Relaxed crystal structures

GdHg3 (P63/mmc), relaxed in r2SCAN:
{"group": "P6_3/mmc", "cell": {"a": 6.668, "c": 4.951}, "sites": [["Gd", "2c", "1/3", "2/3", 0.25], ["Hg", "6h", 0.8362, 0.6724, 0.25]]}

GdHg7 (Fm-3m), relaxed in r2SCAN:
{"group": "Fm-3m", "cell": {"a": 9.315}, "sites": [["Gd", "4a", 0, 0, 0], ["Hg", "4b", 0.5, 0.5, 0.5], ["Hg", "24d", 0, 0.25, 0.25]]}

GdHg4Cd3 (Im-3m), relaxed in r2SCAN:
{"group": "Im-3m", "cell": {"a": 7.242}, "sites": [["Gd", "2a", 0, 0, 0], ["Cd", "6b", 0, 0.5, 0.5], ["Hg", "8c", 0.25, 0.25, 0.25]]}

GdHg6Sn (Fm-3m), relaxed in r2SCAN:
{"group": "Fm-3m", "cell": {"a": 9.27}, "sites": [["Gd", "4a", 0, 0, 0], ["Sn", "4b", 0.5, 0.5, 0.5], ["Hg", "24d", 0, 0.25, 0.25]]}

GdHg6In (P63/mmc), relaxed in r2SCAN:
{"group": "P6_3/mmc", "cell": {"a": 6.566, "c": 10.756}, "sites": [["Gd", "2c", "1/3", "2/3", 0.25], ["In", "2a", 0, 0, 0], ["Hg", "6g", 0.5, 0, 0], ["Hg", "6h", 0.8308, 0.6616, 0.25]]}

GdHg5 (P6322), relaxed in r2SCAN:
{"group": "P6_322", "cell": {"a": 5.554, "c": 11.055}, "sites": [["Gd", "2c", "1/3", "2/3", 0.25], ["Hg", "2d", "1/3", "2/3", 0.75], ["Hg", "2b", 0, 0, 0.25], ["Hg", "6g", 0.3347, 0, 0]]}

GdHg3Tl2 (P6322), relaxed in r2SCAN:
{"group": "P6_322", "cell": {"a": 5.903, "c": 10.567}, "sites": [["Gd", "2c", "1/3", "2/3", 0.25], ["Tl", "2d", "1/3", "2/3", 0.75], ["Tl", "2b", 0, 0, 0.25], ["Hg", "6g", 0.3417, 0, 0]]}

GdHg2Tl (Fm-3m), relaxed in r2SCAN:
{"group": "Fm-3m", "cell": {"a": 7.366}, "sites": [["Gd", "4a", 0, 0, 0], ["Tl", "4b", 0.5, 0.5, 0.5], ["Hg", "8c", 0.25, 0.25, 0.25]]}

GdAg2Hg4 (I4/mmm), relaxed in r2SCAN:
{"group": "I4/mmm", "cell": {"a": 7.371, "c": 5.57}, "sites": [["Gd", "2a", 0, 0, 0], ["Ag", "4d", 0, 0.5, 0.25], ["Hg", "8h", 0.3029, 0.3029, 0]]}
